Relaxed point defects in Pb3Pd5 (P2/c)

Each is one defect in a periodic cell, named by the atoms that it adds and removes. Nearby atoms may have rearranged, and its site needn't be the most stable one. Unless it was free, the lattice is the bulk crystal's, which may come from another functional.

One Pd vacancy (Pb24Pd39), relaxed in r2SCAN:
63
Lattice="4.5286 7.7949 -5.7639 -4.5286 7.7949 5.7639 13.5484 0 -0.0355" pbc="T T T"
Pb 12.816 8.214 -4.404
Pb 7.746 8.484 -4.358
Pd 10.228 7.317 -4.311
Pb 3.405 8.304 -4.329
Pd 7.927 5.786 -2.909
Pd 12.505 5.84 -2.878
Pd 3.328 5.93 -2.884
Pd 14.711 9.694 -2.92
Pd 5.681 9.754 -2.921
Pd 10.048 9.854 -2.904
Pb 12.423 3.007 -1.476
Pb 7.893 3.199 -1.454
Pd 5.552 4.61 -1.488
Pb 5.365 7.348 -1.452
Pb 10.584 7.388 -1.482
Pd 7.96 8.239 -1.508
Pb 12.428 10.81 -1.494
Pd 5.559 12.399 -1.51
Pd 10.198 12.473 -1.457
Pb 3.371 2.938 -1.445
Pd 1.165 4.552 -1.447
Pd 10.202 4.683 -1.422
Pb 1.126 7.297 -1.425
Pb 3.373 10.724 -1.45
Pb 7.896 10.99 -1.418
Pd 1.166 12.354 -1.408
Pd 3.344 5.896 -0.053
Pd 12.475 13.703 -0.054
Pd 1.112 1.931 0.008
Pd 5.569 1.993 0
Pd 10.216 1.975 -0.011
Pd 7.807 5.74 -0.021
Pd 12.527 5.856 -0.009
Pd 1.05 9.685 0.021
Pd 5.648 9.794 -0.019
Pd 10.25 9.752 -0.003
Pd 7.84 13.544 -0.019
Pd 3.368 13.744 -0.011
Pb 8.26 8.187 1.346
Pd 7.866 3.144 1.438
Pb 5.436 4.488 1.398
Pb 1.254 4.635 1.416
Pb 10.149 4.775 1.405
Pd 5.662 7.267 1.419
Pd 3.29 10.978 1.374
Pb 5.626 12.385 1.424
Pb 10.171 12.594 1.382
Pb 1.123 12.682 1.443
Pd -1.115 3.233 1.46
Pb 3.082 8.243 1.451
Pb -1.104 8.273 1.459
Pd 7.947 10.915 1.455
Pd -1.099 11.031 1.466
Pd 10.194 9.656 2.841
Pd 5.574 9.841 2.844
Pd 3.385 5.752 2.869
Pd 7.963 5.811 2.861
Pd -1.198 5.878 2.89
Pd 1.111 9.718 2.872
Pb 6.045 7.398 4.237
Pb 0.841 7.323 4.313
Pd 3.437 8.248 4.296
Pb -3.37 7.296 4.352
